Relaxed structures from a DFT study of the reaction Zn(C2H5)2(g) → ZnC2H5* + C2H5* (dissociative adsorption; ZnC2H5 goes to the P atom and C2H5 to the In atom) at the two atoms of one dimer (bare In and bare P) on clean InP(001)-2×4 with mixed dimers

They can include metastable forms and reference structures, such as a clean host or a free molecule. Learned potentials proposed many of the starting structures, and made any amorphous part.

A slab (C4H34In50P50Zn), relaxed in r2SCAN+rVV10 with the first 56 atoms held:
139
Lattice="16.6476 0 0 0 16.6476 0 0 0 27.5" pbc="T T F"
H 0.994 0 6
H 3.168 0 6
H 7.33 0 6
H 9.317 0 6
H 11.492 0 6
H 15.654 0 6
H 3.168 4.162 6
H 5.155 4.162 6
H 7.33 4.162 6
H 11.492 4.162 6
H 13.479 4.162 6
H 15.654 4.162 6
H 0.994 8.324 6
H 3.168 8.324 6
H 7.33 8.324 6
H 9.317 8.324 6
H 11.492 8.324 6
H 15.654 8.324 6
H 3.168 12.486 6
H 5.155 12.486 6
H 7.33 12.486 6
H 11.492 12.486 6
H 13.479 12.486 6
H 15.654 12.486 6
P 2.081 0 6.929
P 6.243 0 6.929
P 10.405 0 6.929
P 14.567 0 6.929
P 2.081 4.162 6.929
P 6.243 4.162 6.929
P 10.405 4.162 6.929
P 14.567 4.162 6.929
P 2.081 8.324 6.929
P 6.243 8.324 6.929
P 10.405 8.324 6.929
P 14.567 8.324 6.929
P 2.081 12.486 6.929
P 6.243 12.486 6.929
P 10.405 12.486 6.929
P 14.567 12.486 6.929
In 2.081 2.081 8.4
In 6.243 2.081 8.4
In 10.405 2.081 8.4
In 14.567 2.081 8.4
In 2.081 6.243 8.4
In 6.243 6.243 8.4
In 10.405 6.243 8.4
In 14.567 6.243 8.4
In 2.081 10.405 8.4
In 6.243 10.405 8.4
In 10.405 10.405 8.4
In 14.567 10.405 8.4
In 2.081 14.567 8.4
In 6.243 14.567 8.4
In 10.405 14.567 8.4
In 14.567 14.567 8.4
P 4.171 2.071 9.843
P 12.515 2.064 9.844
P 8.342 6.199 9.833
P 8.342 14.523 9.833
P 0.023 2.11 9.926
P 8.344 2.146 9.869
P 0.023 6.205 9.944
P 4.171 6.246 9.858
P 12.517 6.253 9.858
P 0.023 10.44 9.926
P 4.173 10.394 9.851
P 12.514 10.392 9.85
P 8.344 10.468 9.873
P 0.023 14.531 9.945
P 4.172 14.577 9.858
P 12.515 14.583 9.859
In 8.376 8.313 11.246
In 8.376 16.64 11.245
In 4.217 0.013 11.301
In 12.64 0.012 11.312
In 4.211 4.145 11.327
In 12.51 4.145 11.315
In 4.226 8.326 11.301
In 12.64 8.33 11.305
In 4.213 12.479 11.326
In 12.503 12.48 11.319
In 0.049 0.007 11.424
In 8.41 4.201 11.397
In 0.051 8.332 11.413
In 8.41 12.526 11.397
In 0.092 4.145 11.497
In 0.091 12.474 11.501
P 6.314 8.235 12.716
P 10.493 8.24 12.658
P 6.308 16.581 12.704
P 10.491 16.581 12.661
P 6.311 4.205 12.835
P 6.314 12.551 12.836
P 2.181 0.053 12.933
P 14.562 4.093 12.938
P 10.462 4.203 12.872
P 2.178 8.375 12.927
P 14.558 12.436 12.942
P 10.455 12.55 12.882
P 14.624 0.05 12.992
P 2.206 4.096 13.001
P 14.631 8.371 12.987
P 2.208 12.439 13.004
In 13.577 6.237 13.937
In 3.208 6.259 13.939
In 3.238 14.598 13.954
In 13.548 14.576 13.956
In 3.448 2.042 14.133
In 13.34 2.061 14.132
In 10.365 10.321 14.129
In 3.419 10.376 14.109
In 6.422 10.351 14.136
In 13.368 10.391 14.109
In 6.486 2.019 14.17
In 10.303 1.996 14.166
In 10.765 6.286 14.432
In 6.018 6.254 14.453
In 6.063 14.612 14.459
In 10.722 14.644 14.455
In 8.393 7.329 15.526
In 8.38 15.786 15.552
P 8.391 9.88 15.699
P 8.396 1.694 15.844
H 8.421 12.873 16.424
H 6.867 12.778 17.21
C 7.949 12.777 17.411
H 8.009 14.945 17.85
H 9.643 7.975 18.037
Zn 8.381 10.953 18.017
H 7.89 7.79 18.25
C 8.318 13.966 18.283
H 9.395 14.034 18.454
C 8.822 8.08 18.757
C 8.737 9.507 19.298
H 7.833 13.935 19.262
H 8.992 7.329 19.536
H 9.671 9.75 19.818
H 7.957 9.557 20.067

A slab (C4H34In50P50Zn), relaxed in r2SCAN+rVV10 with the first 56 atoms held:
139
Lattice="16.6476 0 0 0 16.6476 0 0 0 27.5" pbc="T T F"
H 0.994 0 6
H 3.168 0 6
H 7.33 0 6
H 9.317 0 6
H 11.492 0 6
H 15.654 0 6
H 3.168 4.162 6
H 5.155 4.162 6
H 7.33 4.162 6
H 11.492 4.162 6
H 13.479 4.162 6
H 15.654 4.162 6
H 0.994 8.324 6
H 3.168 8.324 6
H 7.33 8.324 6
H 9.317 8.324 6
H 11.492 8.324 6
H 15.654 8.324 6
H 3.168 12.486 6
H 5.155 12.486 6
H 7.33 12.486 6
H 11.492 12.486 6
H 13.479 12.486 6
H 15.654 12.486 6
P 2.081 0 6.929
P 6.243 0 6.929
P 10.405 0 6.929
P 14.567 0 6.929
P 2.081 4.162 6.929
P 6.243 4.162 6.929
P 10.405 4.162 6.929
P 14.567 4.162 6.929
P 2.081 8.324 6.929
P 6.243 8.324 6.929
P 10.405 8.324 6.929
P 14.567 8.324 6.929
P 2.081 12.486 6.929
P 6.243 12.486 6.929
P 10.405 12.486 6.929
P 14.567 12.486 6.929
In 2.081 2.081 8.4
In 6.243 2.081 8.4
In 10.405 2.081 8.4
In 14.567 2.081 8.4
In 2.081 6.243 8.4
In 6.243 6.243 8.4
In 10.405 6.243 8.4
In 14.567 6.243 8.4
In 2.081 10.405 8.4
In 6.243 10.405 8.4
In 10.405 10.405 8.4
In 14.567 10.405 8.4
In 2.081 14.567 8.4
In 6.243 14.567 8.4
In 10.405 14.567 8.4
In 14.567 14.567 8.4
P 4.171 2.07 9.842
P 12.516 2.063 9.843
P 8.342 6.199 9.833
P 12.514 10.391 9.849
P 8.342 14.52 9.834
P 0.023 2.11 9.925
P 8.343 2.147 9.867
P 0.023 6.205 9.945
P 4.172 6.249 9.86
P 12.516 6.253 9.86
P 0.023 10.44 9.927
P 4.173 10.396 9.851
P 8.343 10.47 9.871
P 0.023 14.53 9.946
P 4.172 14.575 9.859
P 12.515 14.579 9.861
In 8.374 8.316 11.241
In 8.376 16.639 11.241
In 4.216 0.012 11.301
In 12.644 0.011 11.308
In 4.211 4.144 11.324
In 12.511 4.143 11.315
In 4.229 8.33 11.303
In 12.64 8.331 11.307
In 4.215 12.477 11.331
In 12.501 12.475 11.323
In 0.048 0.007 11.423
In 8.412 4.201 11.395
In 0.051 8.332 11.413
In 8.406 12.524 11.4
In 0.093 4.145 11.497
In 0.088 12.473 11.503
P 10.489 8.241 12.657
P 6.319 8.251 12.72
P 6.309 16.581 12.702
P 10.493 16.582 12.652
P 6.312 4.202 12.83
P 6.314 12.545 12.845
P 2.179 0.056 12.931
P 14.564 4.089 12.938
P 10.463 4.2 12.871
P 2.18 8.378 12.928
P 14.555 12.434 12.946
P 10.451 12.534 12.884
P 14.624 0.046 12.993
P 2.207 4.097 13.001
P 14.631 8.376 12.987
P 2.206 12.437 13.005
In 13.587 6.238 13.93
In 3.209 6.261 13.934
In 3.229 14.598 13.953
In 13.541 14.573 13.957
In 3.448 2.042 14.134
In 13.34 2.056 14.132
In 3.422 10.377 14.115
In 13.356 10.393 14.116
In 6.485 2.019 14.168
In 10.304 1.993 14.163
In 10.351 10.308 14.15
In 6.427 10.353 14.17
In 6.019 6.255 14.441
In 10.782 6.284 14.427
In 10.711 14.637 14.436
In 6.05 14.614 14.457
In 8.401 7.347 15.471
In 8.376 15.783 15.536
P 8.396 1.689 15.843
P 8.39 9.897 15.764
H 8.18 13.013 16.429
C 8.206 12.863 17.517
H 11.381 9.802 17.555
Zn 9.36 11.299 17.759
H 7.183 12.566 17.783
H 9.601 14.477 18.005
H 7.904 15.004 17.96
C 8.577 14.161 18.223
C 10.75 10.085 18.407
H 10.25 9.157 18.713
H 12.162 11.517 19.262
H 8.502 14.077 19.31
C 11.621 10.612 19.551
H 12.37 9.883 19.88
H 11.022 10.871 20.427

A slab (C4H34In50P50Zn), relaxed in r2SCAN+rVV10 with the first 56 atoms held:
139
Lattice="16.6476 0 0 0 16.6476 0 0 0 27.5" pbc="T T F"
H 0.994 0 6
H 3.168 0 6
H 7.33 0 6
H 9.317 0 6
H 11.492 0 6
H 15.654 0 6
H 3.168 4.162 6
H 5.155 4.162 6
H 7.33 4.162 6
H 11.492 4.162 6
H 13.479 4.162 6
H 15.654 4.162 6
H 0.994 8.324 6
H 3.168 8.324 6
H 7.33 8.324 6
H 9.317 8.324 6
H 11.492 8.324 6
H 15.654 8.324 6
H 3.168 12.486 6
H 5.155 12.486 6
H 7.33 12.486 6
H 11.492 12.486 6
H 13.479 12.486 6
H 15.654 12.486 6
P 2.081 0 6.929
P 6.243 0 6.929
P 10.405 0 6.929
P 14.567 0 6.929
P 2.081 4.162 6.929
P 6.243 4.162 6.929
P 10.405 4.162 6.929
P 14.567 4.162 6.929
P 2.081 8.324 6.929
P 6.243 8.324 6.929
P 10.405 8.324 6.929
P 14.567 8.324 6.929
P 2.081 12.486 6.929
P 6.243 12.486 6.929
P 10.405 12.486 6.929
P 14.567 12.486 6.929
In 2.081 2.081 8.4
In 6.243 2.081 8.4
In 10.405 2.081 8.4
In 14.567 2.081 8.4
In 2.081 6.243 8.4
In 6.243 6.243 8.4
In 10.405 6.243 8.4
In 14.567 6.243 8.4
In 2.081 10.405 8.4
In 6.243 10.405 8.4
In 10.405 10.405 8.4
In 14.567 10.405 8.4
In 2.081 14.567 8.4
In 6.243 14.567 8.4
In 10.405 14.567 8.4
In 14.567 14.567 8.4
P 4.17 2.078 9.841
P 12.515 2.061 9.844
P 8.341 6.197 9.833
P 4.173 10.396 9.849
P 12.514 10.388 9.85
P 8.342 14.52 9.834
P 0.022 2.112 9.924
P 8.344 2.148 9.867
P 0.025 6.204 9.944
P 12.517 6.247 9.86
P 4.174 6.253 9.863
P 0.023 10.438 9.926
P 8.343 10.472 9.87
P 0.023 14.529 9.945
P 4.172 14.576 9.86
P 12.515 14.578 9.86
In 8.372 8.315 11.237
In 8.377 16.641 11.239
In 4.209 0.018 11.294
In 12.64 0.01 11.311
In 4.214 4.149 11.329
In 12.508 4.139 11.319
In 4.233 8.335 11.308
In 12.642 8.325 11.305
In 4.215 12.475 11.33
In 12.502 12.475 11.321
In 0.043 0.008 11.419
In 8.412 4.201 11.399
In 0.058 8.33 11.412
In 8.408 12.525 11.402
In 0.094 4.144 11.499
In 0.088 12.471 11.502
P 10.486 8.23 12.647
P 6.323 8.264 12.726
P 6.304 16.597 12.689
P 10.491 16.576 12.657
P 6.315 4.207 12.839
P 6.313 12.544 12.844
P 2.173 0.064 12.926
P 14.564 4.085 12.939
P 10.461 4.193 12.879
P 2.184 8.383 12.931
P 14.557 12.43 12.945
P 10.454 12.532 12.882
P 14.622 0.045 12.992
P 2.208 4.101 13.003
P 14.637 8.366 12.983
P 2.205 12.434 13.004
In 13.588 6.234 13.931
In 3.211 6.265 13.937
In 3.214 14.602 13.937
In 13.549 14.569 13.955
In 3.448 2.045 14.134
In 13.338 2.054 14.136
In 10.376 10.299 14.138
In 3.43 10.381 14.124
In 13.357 10.382 14.097
In 6.485 2.019 14.175
In 10.3 1.982 14.171
In 6.441 10.362 14.187
In 6.023 6.267 14.444
In 10.78 6.283 14.425
In 6.027 14.63 14.428
In 10.728 14.629 14.445
In 8.408 7.366 15.476
In 8.369 15.754 15.51
P 8.391 1.663 15.849
P 8.416 9.923 15.775
H 8.18 13.217 16.348
H 12.655 12.072 16.689
H 11.507 9.827 17.139
Zn 9.645 11.568 17.422
C 8.306 13.005 17.417
H 6.537 11.756 17.6
C 12.565 11.637 17.692
C 11.364 10.694 17.795
H 13.517 11.137 17.911
H 6.207 13.467 17.861
H 8.737 13.909 17.874
C 6.948 12.675 18.029
H 12.479 12.479 18.385
H 11.307 10.284 18.81
H 7.015 12.521 19.109
